Relaxed structures from a DFT study of these cases:
- the reaction C4H9S* + H2 → BuSH + H* at a full inhibitor layer of butanethiol (bound by BuSH + OH* → C4H9S* + H2O; 3.0 per nm²) on hydroxylated monoclinic ZrO2(-111), with 4.5 bridging OH per nm²
- H2 adsorbed on a full inhibitor layer of butanethiol (bound by BuSH + OH* → C4H9S* + H2O; 3.0 per nm²) on hydroxylated monoclinic ZrO2(-111), with 4.5 bridging OH per nm²

They can include metastable forms and reference structures, such as a clean host or a free molecule. Learned potentials proposed many of the starting structures, and made any amorphous part.

A slab (C16H44O74S4Zr36), relaxed in r2SCAN+rVV10 with the first 45 atoms held:
174
Lattice="11.9703 0 0 -4.9808 11.1149 0 0 0 30" pbc="T T F"
H 0.136 2.003 6.001
H 6.455 5.707 6.001
H 0.808 9.414 6
H 7.439 2.711 6.131
H 1.79 6.416 6.131
H -3.862 10.115 6.135
O -0.314 2.757 6.399
O 6.005 6.461 6.4
O 0.357 10.167 6.4
O 7.946 3.331 6.665
O 2.297 7.037 6.664
O -3.355 10.739 6.665
O 10.665 0.424 7.316
O 5.014 4.129 7.315
O -0.636 7.834 7.316
O 4.149 0.677 7.63
O 8.146 0.699 7.563
Zr 9.684 2.355 7.648
O -1.501 4.382 7.631
O 2.496 4.404 7.561
Zr 4.033 6.059 7.648
O -3.155 8.109 7.562
O 4.819 8.087 7.63
Zr -1.617 9.764 7.648
Zr 3.741 2.632 8.046
Zr -1.91 6.337 8.046
Zr 4.411 10.042 8.046
Zr 6.226 0.108 8.101
Zr 0.575 3.813 8.1
Zr 6.894 7.518 8.101
O 1.751 2.014 8.175
O 8.07 5.719 8.178
O 2.42 9.424 8.178
Zr 0.501 0.4 8.405
Zr 6.821 4.106 8.405
Zr 1.17 7.811 8.405
O 5.89 2.14 8.743
O 0.24 5.845 8.743
O 6.559 9.55 8.743
O -0.659 2.231 9.026
O 5.661 5.936 9.027
O 0.01 9.641 9.027
O 8.57 3.07 9.241
O 2.919 6.775 9.241
O -2.731 10.48 9.241
O 3.802 3.003 9.992
O -1.859 6.72 9.978
O 4.461 10.416 9.993
O 6.683 0.189 10.331
O 1.027 3.883 10.304
O 7.346 7.596 10.304
O 0.244 0.318 10.543
O 6.565 4.013 10.54
O 0.911 7.733 10.541
Zr -0.092 5.735 10.841
Zr 6.221 9.439 10.846
Zr 5.559 2.032 10.86
O -1.403 4.168 11.047
O 4.917 7.869 11.044
O 4.254 0.467 11.064
Zr 6.051 6.028 11.134
Zr -0.273 2.33 11.168
Zr 0.395 9.747 11.193
Zr 8.626 3.543 11.263
Zr 2.963 7.246 11.264
Zr -2.684 10.969 11.265
O 9.735 1.72 11.41
O 4.103 5.432 11.42
O -1.559 9.153 11.424
Zr 8.428 0.147 11.6
Zr 2.776 3.865 11.576
Zr -2.876 7.575 11.569
O 1.797 1.876 11.888
O 8.111 5.564 11.878
O 2.462 9.261 11.895
O 1.649 5.691 12.048
O 7.304 1.989 12.118
O -4.002 9.409 12.074
O -1.107 6.65 12.409
O 4.57 2.933 12.461
O 5.216 10.309 12.454
O -0.229 2.762 13.18
O 6.127 6.518 13.154
O 0.476 10.213 13.241
O 8.96 3.653 13.445
O -2.356 11.08 13.446
O 3.303 7.318 13.461
O 8.09 0.014 13.715
O 2.472 3.774 13.674
O -3.215 7.454 13.665
Zr 1.498 1.783 14.045
Zr 7.871 5.466 14.036
Zr 2.222 9.137 14.05
O 0.252 0.183 14.34
Zr 7.746 2.057 14.324
O 0.933 7.568 14.341
Zr -3.547 9.481 14.308
Zr 4.574 3.317 14.413
O 6.581 3.891 14.361
Zr 2.06 5.736 14.352
Zr -1.082 6.994 14.358
Zr 5.25 10.675 14.406
O 0.073 5.169 14.558
Zr 5.089 7.264 14.678
O 6.487 8.883 14.731
O -1.484 8.98 14.747
O 5.797 1.483 14.756
O 9.811 1.538 14.768
Zr -1.307 3.597 14.766
Zr -0.66 11.038 14.773
O 4.168 5.331 14.921
O 3.307 1.804 15.113
O -2.346 5.503 15.124
O 4.012 9.096 15.131
O 0.452 2.727 15.728
O 6.756 6.352 15.732
H 1.001 3.378 16.203
H 7.283 6.948 16.277
S 1.002 9.779 16.367
H 7.489 0.54 16.69
S 8.76 2.902 16.662
S -2.742 10.195 16.677
H 6.254 10.678 16.783
S 2.136 5.691 16.883
H 0.182 7.097 17
H 7.033 4.546 17.085
H 1.121 1.167 17.172
H -0.233 5.379 17.228
H 5.626 2.171 17.338
C 2.057 10.904 17.34
H 4.438 0.882 17.475
C 0.48 6.164 17.5
C 1.134 0.183 17.636
H 9.142 5.76 17.624
H 4.699 8.826 17.626
C 7.808 4.073 17.69
H 2.863 10.282 17.729
C 6.701 10.771 17.784
C 5.2 1.438 18.034
H 7.218 8.702 17.954
H 11.082 0.41 18.307
H 7.312 3.456 18.445
C 8.666 5.123 18.378
C 6.297 0.481 18.477
C 6.599 9.428 18.491
H 1.593 0.28 18.624
C 5.172 8.914 18.61
H 3.739 2.824 18.847
H 7.031 6.461 18.779
H 9.479 4.631 18.926
H 0.968 8.461 18.929
C 0.465 6.383 19.007
H 7.047 1.034 19.059
H 5.132 7.932 19.087
C 4.524 2.15 19.196
H 2.347 7.409 19.167
H 4.555 9.594 19.204
H 0.892 10.842 19.151
C 7.837 5.972 19.338
H -0.575 6.543 19.312
H -2.817 7.7 19.382
H 0.805 5.469 19.507
C 1.306 7.568 19.465
H 7.048 9.521 19.486
H 5.242 2.744 19.769
H 4.071 1.43 19.883
H 7.342 5.314 20.061
C 8.666 7.013 20.079
H -2.525 6.534 20.676
H 8.048 7.607 20.755
C 1.217 7.796 20.967
H 0.187 7.995 21.275
H 1.828 8.645 21.281
H 1.562 6.918 21.519

A slab (C16H46O74S4Zr36), relaxed in r2SCAN+rVV10 with the first 45 atoms held:
176
Lattice="11.9703 0 0 -4.9808 11.1149 0 0 0 30" pbc="T T F"
H 0.136 2.003 6.001
H 6.455 5.707 6.001
H 0.808 9.414 6
H 7.439 2.711 6.131
H 1.79 6.416 6.131
H -3.862 10.115 6.135
O -0.314 2.757 6.399
O 6.005 6.461 6.4
O 0.357 10.167 6.4
O 7.946 3.331 6.665
O 2.297 7.037 6.664
O -3.355 10.739 6.665
O 10.665 0.424 7.316
O 5.014 4.129 7.315
O -0.636 7.834 7.316
O 4.149 0.677 7.63
O 8.146 0.699 7.563
Zr 9.684 2.355 7.648
O -1.501 4.382 7.631
O 2.496 4.404 7.561
Zr 4.033 6.059 7.648
O -3.155 8.109 7.562
O 4.819 8.087 7.63
Zr -1.617 9.764 7.648
Zr 3.741 2.632 8.046
Zr -1.91 6.337 8.046
Zr 4.411 10.042 8.046
Zr 6.226 0.108 8.101
Zr 0.575 3.813 8.1
Zr 6.894 7.518 8.101
O 1.751 2.014 8.175
O 8.07 5.719 8.178
O 2.42 9.424 8.178
Zr 0.501 0.4 8.405
Zr 6.821 4.106 8.405
Zr 1.17 7.811 8.405
O 5.89 2.14 8.743
O 0.24 5.845 8.743
O 6.559 9.55 8.743
O -0.659 2.231 9.026
O 5.661 5.936 9.027
O 0.01 9.641 9.027
O 8.57 3.07 9.241
O 2.919 6.775 9.241
O -2.731 10.48 9.241
O 3.802 3.005 9.993
O -1.859 6.719 9.979
O 4.46 10.417 9.992
O 6.682 0.191 10.331
O 1.029 3.883 10.306
O 7.346 7.595 10.302
O 0.243 0.318 10.543
O 6.566 4.012 10.541
O 0.911 7.733 10.54
Zr -0.091 5.733 10.841
Zr 6.221 9.439 10.844
Zr 5.555 2.035 10.866
O -1.403 4.169 11.048
O 4.916 7.87 11.04
O 4.253 0.466 11.062
Zr 6.052 6.027 11.131
Zr -0.271 2.331 11.168
Zr 0.394 9.748 11.189
Zr 8.626 3.541 11.264
Zr 2.963 7.247 11.263
Zr -2.685 10.969 11.265
O 9.734 1.72 11.409
O 4.104 5.433 11.424
O -1.559 9.153 11.423
Zr 8.425 0.148 11.599
Zr 2.782 3.862 11.582
Zr -2.876 7.575 11.568
O 1.798 1.875 11.888
O 8.113 5.563 11.877
O 2.457 9.264 11.893
O 7.303 1.988 12.122
O 1.649 5.691 12.052
O -4.003 9.407 12.073
O -1.104 6.654 12.408
O 4.569 2.926 12.471
O 5.213 10.306 12.451
O 6.133 6.529 13.146
O -0.23 2.758 13.178
O 0.475 10.217 13.242
O 8.96 3.652 13.447
O -2.356 11.074 13.444
O 3.295 7.329 13.455
O 8.086 0.017 13.714
O 2.474 3.773 13.682
O -3.214 7.454 13.665
Zr 1.5 1.781 14.044
Zr 7.87 5.465 14.033
Zr 2.22 9.142 14.049
O 0.253 0.182 14.334
Zr 7.743 2.055 14.33
Zr 2.054 5.74 14.347
Zr -3.547 9.481 14.308
Zr 4.571 3.322 14.438
O 6.579 3.894 14.351
Zr -1.085 6.992 14.358
O 0.932 7.573 14.368
Zr 5.253 10.678 14.401
O 0.068 5.169 14.543
Zr 5.089 7.274 14.663
O 6.488 8.886 14.732
O -1.484 8.98 14.749
O 5.795 1.491 14.792
O 9.813 1.537 14.761
Zr -1.306 3.595 14.765
Zr -0.663 11.028 14.771
O 4.159 5.357 14.908
O 3.306 1.788 15.112
O -2.349 5.504 15.127
O 4.013 9.099 15.125
O 0.454 2.724 15.725
O 6.745 6.352 15.728
H 1.013 3.372 16.194
H 7.274 6.951 16.266
S 1.026 9.795 16.381
S 8.774 2.89 16.661
S -2.747 10.187 16.683
H 4.703 3.984 16.809
H 6.231 10.753 16.757
H 4.95 3.279 16.903
S 2.109 5.601 16.88
H 6.75 0.896 16.964
H 7.101 4.588 17.056
H 0.097 6.918 17.069
H 3.072 10.829 17.096
H 1.14 1.161 17.214
H -0.247 5.178 17.199
C 2.018 11.012 17.32
C 0.437 5.971 17.517
C 1.124 0.163 17.649
H 4.586 8.918 17.57
H 4.576 1.299 17.702
C 7.833 4.077 17.68
H 9.234 5.704 17.67
H 7.11 8.683 17.819
C 6.679 10.778 17.762
H 11.077 0.406 18.32
H 7.286 3.468 18.406
C 8.704 5.089 18.406
C 6.535 9.408 18.406
C 5.089 8.953 18.542
H 1.565 0.22 18.648
H 7.091 6.472 18.741
C 4.687 1.273 18.79
H -0.277 10.247 18.849
C 1.777 10.902 18.82
H 9.473 4.567 18.987
C 0.419 6.103 19.033
H 5.019 7.959 18.989
H 0.689 8.216 19.042
H 5.301 2.128 19.087
H 3.69 1.42 19.209
H 2.182 7.317 19.198
H 4.522 9.641 19.173
H 2.151 9.939 19.176
C 0.321 11.074 19.248
H 7.373 0.563 19.296
C 7.873 5.977 19.329
H -0.626 6.142 19.359
H -2.751 7.682 19.357
H 7.013 9.435 19.391
H 0.858 5.203 19.479
C 1.139 7.347 19.531
H 7.347 5.348 20.055
C 8.707 7.02 20.061
H 0.269 10.999 20.338
H -2.504 6.542 20.685
H 8.088 7.639 20.712
C 1.071 7.506 21.042
H 0.034 7.569 21.383
H 1.584 8.412 21.373
H 1.535 6.657 21.55

A slab (C16H46O74S4Zr36), relaxed in r2SCAN+rVV10 with the first 45 atoms held:
176
Lattice="11.9703 0 0 -4.9808 11.1149 0 0 0 30" pbc="T T F"
H 0.136 2.003 6.001
H 6.455 5.707 6.001
H 0.808 9.414 6
H 7.439 2.711 6.131
H 1.79 6.416 6.131
H -3.862 10.115 6.135
O -0.314 2.757 6.399
O 6.005 6.461 6.4
O 0.357 10.167 6.4
O 7.946 3.331 6.665
O 2.297 7.037 6.664
O -3.355 10.739 6.665
O 10.665 0.424 7.316
O 5.014 4.129 7.315
O -0.636 7.834 7.316
O 4.149 0.677 7.63
O 8.146 0.699 7.563
Zr 9.684 2.355 7.648
O -1.501 4.382 7.631
O 2.496 4.404 7.561
Zr 4.033 6.059 7.648
O -3.155 8.109 7.562
O 4.819 8.087 7.63
Zr -1.617 9.764 7.648
Zr 3.741 2.632 8.046
Zr -1.91 6.337 8.046
Zr 4.411 10.042 8.046
Zr 6.226 0.108 8.101
Zr 0.575 3.813 8.1
Zr 6.894 7.518 8.101
O 1.751 2.014 8.175
O 8.07 5.719 8.178
O 2.42 9.424 8.178
Zr 0.501 0.4 8.405
Zr 6.821 4.106 8.405
Zr 1.17 7.811 8.405
O 5.89 2.14 8.743
O 0.24 5.845 8.743
O 6.559 9.55 8.743
O -0.659 2.231 9.026
O 5.661 5.936 9.027
O 0.01 9.641 9.027
O 8.57 3.07 9.241
O 2.919 6.775 9.241
O -2.731 10.48 9.241
O 3.802 3.005 9.993
O -1.859 6.719 9.978
O 4.461 10.417 9.992
O 6.682 0.191 10.331
O 1.029 3.883 10.306
O 7.346 7.596 10.303
O 0.244 0.318 10.543
O 6.566 4.013 10.541
O 0.911 7.732 10.541
Zr -0.091 5.733 10.841
Zr 6.221 9.439 10.845
Zr 5.556 2.035 10.865
O -1.403 4.168 11.047
O 4.917 7.87 11.041
O 4.253 0.466 11.061
Zr 6.052 6.028 11.133
Zr -0.271 2.331 11.168
Zr 0.395 9.748 11.189
Zr 8.627 3.541 11.263
Zr 2.963 7.246 11.263
Zr -2.684 10.968 11.265
O 9.735 1.721 11.41
O 4.104 5.433 11.422
O -1.559 9.152 11.423
Zr 8.426 0.149 11.599
Zr 2.781 3.863 11.582
Zr -2.876 7.575 11.568
O 1.799 1.875 11.889
O 8.112 5.563 11.878
O 2.46 9.264 11.889
O 7.303 1.989 12.122
O 1.649 5.69 12.051
O -4.003 9.408 12.074
O -1.107 6.649 12.409
O 4.57 2.928 12.471
O 5.215 10.308 12.452
O 6.131 6.526 13.149
O -0.228 2.761 13.179
O 0.476 10.219 13.239
O 8.96 3.653 13.447
O -2.356 11.074 13.444
O 3.298 7.324 13.455
O 8.087 0.017 13.713
O 2.474 3.774 13.683
O -3.213 7.455 13.665
Zr 1.5 1.781 14.043
Zr 7.87 5.465 14.034
Zr 2.221 9.14 14.046
O 0.253 0.182 14.336
Zr 7.747 2.056 14.329
Zr 2.057 5.742 14.348
O 0.929 7.574 14.344
Zr -3.546 9.481 14.309
Zr 4.573 3.32 14.437
O 6.58 3.893 14.356
Zr -1.084 6.994 14.357
Zr 5.253 10.676 14.402
O 0.072 5.17 14.555
Zr 5.089 7.27 14.669
O 6.49 8.885 14.735
O 5.794 1.49 14.785
O 9.813 1.537 14.762
Zr -1.305 3.598 14.765
O -1.482 8.98 14.753
Zr -0.662 11.031 14.77
O 4.162 5.351 14.916
O 3.305 1.787 15.109
O -2.348 5.504 15.125
O 4.015 9.097 15.121
O 0.453 2.724 15.726
O 6.749 6.352 15.73
H 1.006 3.367 16.205
H 7.279 6.952 16.268
S 1.042 9.8 16.372
S 8.783 2.899 16.663
S -2.739 10.194 16.683
H 6.95 0.866 16.782
H 6.249 10.777 16.764
H 4.906 3.146 16.909
H 4.66 3.858 16.893
S 2.123 5.696 16.882
H 0.098 7.001 17.048
H 7.091 4.577 17.065
H 3.137 10.69 17.11
H 1.16 1.176 17.212
H -0.226 5.258 17.203
C 2.1 11.005 17.247
C 0.446 6.065 17.511
H 4.627 8.899 17.554
C 1.143 0.18 17.651
C 7.833 4.077 17.685
H 9.218 5.717 17.662
H 7.137 8.711 17.849
C 6.695 10.803 17.77
H 11.096 0.436 18.324
H 7.297 3.462 18.416
C 8.698 5.1 18.404
C 6.548 9.436 18.421
H 5.223 1.499 18.546
C 5.105 8.968 18.537
H -0.37 10.971 18.48
H 1.59 0.241 18.647
H 7.077 6.474 18.741
C 1.761 11.107 18.726
C 5.332 0.502 18.993
H 9.475 4.587 18.982
C 0.425 6.218 19.026
H 5.037 7.984 19.008
H 2.064 7.604 19.076
H 0.481 8.352 19.106
H 4.51 9.663 19.135
H 7.472 0.676 19.179
H 1.902 10.134 19.206
C 7.864 5.984 19.327
H -0.616 6.184 19.363
H -2.766 7.694 19.354
H 7.009 9.475 19.414
H 0.932 5.358 19.478
C 1.061 7.515 19.508
H 7.343 5.351 20.054
C 8.694 7.031 20.058
C 5.002 0.563 20.477
H 3.997 0.951 20.648
H -2.516 6.556 20.683
H 8.072 7.649 20.708
H 0.073 10.682 20.925
H 5.705 1.203 21.017
C 1.132 7.606 21.025
H 1.727 6.789 21.44
H 1.588 8.544 21.35
H 0.136 7.548 21.472

A slab (C16H44O74S4Zr36), relaxed in r2SCAN+rVV10 with the first 45 atoms held:
174
Lattice="11.9703 0 0 -4.9808 11.1149 0 0 0 30" pbc="T T F"
H 0.136 2.003 6.001
H 6.455 5.707 6.001
H 0.808 9.414 6
H 7.439 2.711 6.131
H 1.79 6.416 6.131
H -3.862 10.115 6.135
O -0.314 2.757 6.399
O 6.005 6.461 6.4
O 0.357 10.167 6.4
O 7.946 3.331 6.665
O 2.297 7.037 6.664
O -3.355 10.739 6.665
O 10.665 0.424 7.316
O 5.014 4.129 7.315
O -0.636 7.834 7.316
O 4.149 0.677 7.63
O 8.146 0.699 7.563
Zr 9.684 2.355 7.648
O -1.501 4.382 7.631
O 2.496 4.404 7.561
Zr 4.033 6.059 7.648
O -3.155 8.109 7.562
O 4.819 8.087 7.63
Zr -1.617 9.764 7.648
Zr 3.741 2.632 8.046
Zr -1.91 6.337 8.046
Zr 4.411 10.042 8.046
Zr 6.226 0.108 8.101
Zr 0.575 3.813 8.1
Zr 6.894 7.518 8.101
O 1.751 2.014 8.175
O 8.07 5.719 8.178
O 2.42 9.424 8.178
Zr 0.501 0.4 8.405
Zr 6.821 4.106 8.405
Zr 1.17 7.811 8.405
O 5.89 2.14 8.743
O 0.24 5.845 8.743
O 6.559 9.55 8.743
O -0.659 2.231 9.026
O 5.661 5.936 9.027
O 0.01 9.641 9.027
O 8.57 3.07 9.241
O 2.919 6.775 9.241
O -2.731 10.48 9.241
O 3.802 3.002 9.994
O -1.859 6.719 9.978
O 4.459 10.414 9.992
O 6.682 0.192 10.332
O 1.028 3.882 10.307
O 7.345 7.594 10.303
O 0.243 0.319 10.542
O 6.566 4.012 10.541
O 0.912 7.733 10.54
Zr -0.091 5.735 10.842
Zr 6.22 9.438 10.844
Zr 5.556 2.034 10.863
O 4.917 7.869 11.047
O 4.254 0.467 11.063
O -1.401 4.168 11.051
Zr 6.051 6.027 11.135
Zr -0.272 2.33 11.169
Zr 0.396 9.746 11.188
Zr 8.628 3.544 11.262
Zr 2.963 7.244 11.264
Zr -2.685 10.97 11.264
O 9.733 1.722 11.406
O 4.102 5.431 11.418
O -1.557 9.154 11.425
Zr 8.427 0.148 11.597
Zr 2.777 3.862 11.582
Zr -2.876 7.575 11.567
O 1.798 1.875 11.889
O 8.111 5.564 11.879
O 2.461 9.26 11.895
O 7.304 1.992 12.126
O 1.65 5.69 12.051
O -4.003 9.409 12.067
O -1.107 6.651 12.406
O 5.215 10.315 12.449
O 4.57 2.932 12.47
O -0.234 2.739 13.185
O 6.119 6.505 13.156
O 0.478 10.223 13.236
O 8.964 3.653 13.445
O -2.365 11.076 13.445
O 3.305 7.318 13.461
O 8.087 0.017 13.709
O 2.471 3.77 13.683
O -3.215 7.456 13.662
Zr 1.498 1.777 14.048
Zr 7.868 5.467 14.036
Zr 2.225 9.141 14.048
Zr 7.751 2.064 14.318
O 0.932 7.58 14.323
Zr -3.556 9.477 14.307
O 0.244 0.181 14.351
Zr 4.575 3.315 14.428
O 6.581 3.889 14.358
Zr 2.062 5.739 14.352
Zr -1.082 7.001 14.357
Zr 5.245 10.676 14.403
O 0.075 5.17 14.548
Zr 5.085 7.263 14.68
O 6.475 8.875 14.704
O 5.804 1.482 14.762
O 9.789 1.531 14.791
Zr -1.301 3.602 14.768
O -1.484 8.989 14.752
Zr -0.659 11.031 14.756
O 4.152 5.326 14.939
O 3.313 1.788 15.115
O -2.34 5.51 15.115
O 4.009 9.1 15.13
O 0.46 2.721 15.73
O 6.742 6.345 15.721
H 0.997 3.356 16.234
H 7.257 6.912 16.306
S 1.005 9.815 16.381
H 7.161 0.79 16.749
S 8.838 3.002 16.678
H 0.108 7.173 16.675
S -2.821 10.155 16.685
H 6.122 10.418 16.805
S 2.08 5.819 16.89
H 5.756 2.542 17.067
H 0.86 1.026 17.167
H -0.294 5.528 17.242
H 8.64 5.306 17.281
H 7.08 4.494 17.372
C 0.404 6.364 17.362
C 1.98 11.018 17.35
H 4.726 8.484 17.531
C 0.967 0.051 17.64
C 8.138 4.398 17.622
H 2.937 10.539 17.569
H 4.296 0.526 17.756
H 4.177 2.988 17.758
C 6.588 10.514 17.797
H 7.269 8.486 17.872
C 5.137 2.509 17.97
H -1.436 8.088 18.326
H 10.923 0.079 18.366
C 4.945 1.074 18.449
C 6.592 9.134 18.441
C 5.204 8.513 18.516
H 1.42 0.197 18.625
C 6.246 0.295 18.641
H 5.645 3.112 18.727
C 0.317 6.924 18.77
H 5.234 7.493 18.905
H 1.003 7.773 18.855
H -1.774 6.502 19.002
C 8.325 4.238 19.122
C -1.107 7.369 19.086
H 6.948 0.896 19.234
H 4.542 9.096 19.162
H 1.064 10.5 19.215
H 4.401 1.089 19.399
H 7.929 3.27 19.45
H 9.396 4.225 19.358
H 7.029 9.208 19.443
H 0.651 6.169 19.489
H 7.959 6.33 19.481
H 6.555 5.308 19.702
C 7.634 5.364 19.886
C -1.248 7.993 20.467
H -0.64 8.897 20.548
H -2.284 8.27 20.675
H -0.922 7.303 21.249
C 7.911 5.318 21.381
H 8.981 5.414 21.581
H 7.577 4.371 21.813
H 7.399 6.124 21.91

A slab (C12H36O74S3Zr36), relaxed in r2SCAN+rVV10 with the first 45 atoms held:
161
Lattice="11.9703 0 0 -4.9808 11.1149 0 0 0 30" pbc="T T F"
H 0.136 2.003 6.001
H 6.455 5.707 6.001
H 0.808 9.414 6
H 7.439 2.711 6.131
H 1.79 6.416 6.131
H -3.862 10.115 6.135
O -0.314 2.757 6.399
O 6.005 6.461 6.4
O 0.357 10.167 6.4
O 7.946 3.331 6.665
O 2.297 7.037 6.664
O -3.355 10.739 6.665
O 10.665 0.424 7.316
O 5.014 4.129 7.315
O -0.636 7.834 7.316
O 4.149 0.677 7.63
O 8.146 0.699 7.563
Zr 9.684 2.355 7.648
O -1.501 4.382 7.631
O 2.496 4.404 7.561
Zr 4.033 6.059 7.648
O -3.155 8.109 7.562
O 4.819 8.087 7.63
Zr -1.617 9.764 7.648
Zr 3.741 2.632 8.046
Zr -1.91 6.337 8.046
Zr 4.411 10.042 8.046
Zr 6.226 0.108 8.101
Zr 0.575 3.813 8.1
Zr 6.894 7.518 8.101
O 1.751 2.014 8.175
O 8.07 5.719 8.178
O 2.42 9.424 8.178
Zr 0.501 0.4 8.405
Zr 6.821 4.106 8.405
Zr 1.17 7.811 8.405
O 5.89 2.14 8.743
O 0.24 5.845 8.743
O 6.559 9.55 8.743
O -0.659 2.231 9.026
O 5.661 5.936 9.027
O 0.01 9.641 9.027
O 8.57 3.07 9.241
O 2.919 6.775 9.241
O -2.731 10.48 9.241
O 3.8 3.015 9.986
O -1.859 6.727 9.982
O 4.466 10.415 9.993
O 6.679 0.186 10.328
O 1.029 3.884 10.302
O 7.349 7.598 10.308
O 0.245 0.315 10.542
O 6.562 4.019 10.54
O 0.915 7.738 10.542
Zr -0.092 5.74 10.842
Zr 5.551 2.035 10.858
Zr 6.224 9.437 10.851
O 4.248 0.463 11.048
O -1.399 4.171 11.025
O 4.917 7.871 11.038
Zr 6.055 6.031 11.148
Zr -0.275 2.331 11.153
Zr 0.394 9.748 11.191
Zr 8.622 3.559 11.251
Zr 2.967 7.25 11.266
Zr -2.684 10.966 11.267
O 9.74 1.723 11.409
O 4.109 5.433 11.442
O -1.558 9.153 11.434
Zr 8.433 0.151 11.589
Zr 2.773 3.866 11.575
Zr -2.877 7.567 11.584
O 1.78 1.878 11.895
O 8.111 5.573 11.885
O 2.466 9.268 11.897
O 1.651 5.699 12.05
O 7.309 1.991 12.089
O -4 9.403 12.089
O 4.516 2.891 12.447
O -1.103 6.646 12.419
O 5.229 10.316 12.462
O -0.243 2.774 13.178
O 6.148 6.579 13.161
O 0.489 10.239 13.24
O 9 3.651 13.386
O -2.359 11.086 13.445
O 3.314 7.337 13.464
O 8.12 0.044 13.703
O 2.462 3.782 13.683
O -3.201 7.444 13.693
Zr 1.506 1.787 14.049
Zr 2.235 9.16 14.045
O 6.524 3.917 14.097
Zr 7.876 5.441 14.068
O 0.248 0.199 14.333
Zr 7.734 2.099 14.275
O 0.94 7.602 14.346
Zr -3.545 9.478 14.314
Zr 4.562 3.338 14.398
Zr 2.066 5.759 14.351
Zr -1.076 6.989 14.373
Zr 5.251 10.705 14.417
O 0.083 5.168 14.552
O 5.795 1.53 14.744
Zr -1.32 3.571 14.719
Zr 5.103 7.277 14.684
O 6.497 8.904 14.779
O -1.468 8.993 14.755
Zr -0.661 11.054 14.764
O 9.783 1.567 14.913
O 4.156 5.343 14.917
O 3.302 1.805 15.114
O -2.32 5.472 15.145
O 4.026 9.122 15.121
O 0.417 2.724 15.745
H 8.335 3.302 15.745
O 6.735 6.273 15.736
H 0.955 3.4 16.192
H 7.254 6.737 16.401
S 1.099 9.949 16.389
H 7.308 0.935 16.54
H 0.188 7.268 16.678
S -2.706 10.228 16.661
H 6.072 2.941 16.844
H 6.272 10.803 16.827
S 2.117 5.854 16.887
C 7.078 0.117 17.23
H 1.179 1.186 17.251
H -0.258 5.657 17.304
H 4.459 3.436 17.438
C 0.471 6.47 17.382
H 4.474 0.975 17.485
H 4.685 8.917 17.544
H 3.039 10.755 17.506
C 1.19 0.183 17.674
C 5.393 2.925 17.702
H 7.203 8.684 17.739
C 6.756 10.773 17.814
C 5.12 1.507 18.193
H -1.223 8.346 18.326
H 11.17 0.361 18.439
C 6.639 9.366 18.384
C 6.371 0.67 18.466
H 5.872 3.531 18.475
C 5.197 8.894 18.511
H 1.663 0.233 18.659
C 0.449 7.076 18.775
H 1.197 7.875 18.818
H 5.136 7.873 18.894
H 7.098 1.275 19.022
H 4.535 1.566 19.116
H -1.666 6.832 19.098
C -0.926 7.642 19.111
H 1.128 10.938 19.107
H 4.63 9.534 19.192
H 7.135 9.337 19.361
H 0.747 6.32 19.511
C -0.958 8.347 20.46
H -0.252 9.181 20.477
H -1.95 8.749 20.677
H -0.686 7.668 21.272
